Relaxed crystal structures

URhIn (P-62m), relaxed in r2SCAN:
{"group": "P-62m", "cell": {"a": 7.492, "c": 3.949}, "sites": [["U", "3f", 0.4144, 0, 0], ["Rh", "1a", 0, 0, 0], ["Rh", "2d", "1/3", "2/3", 0.5], ["In", "3g", 0.749, 0, 0.5]]}
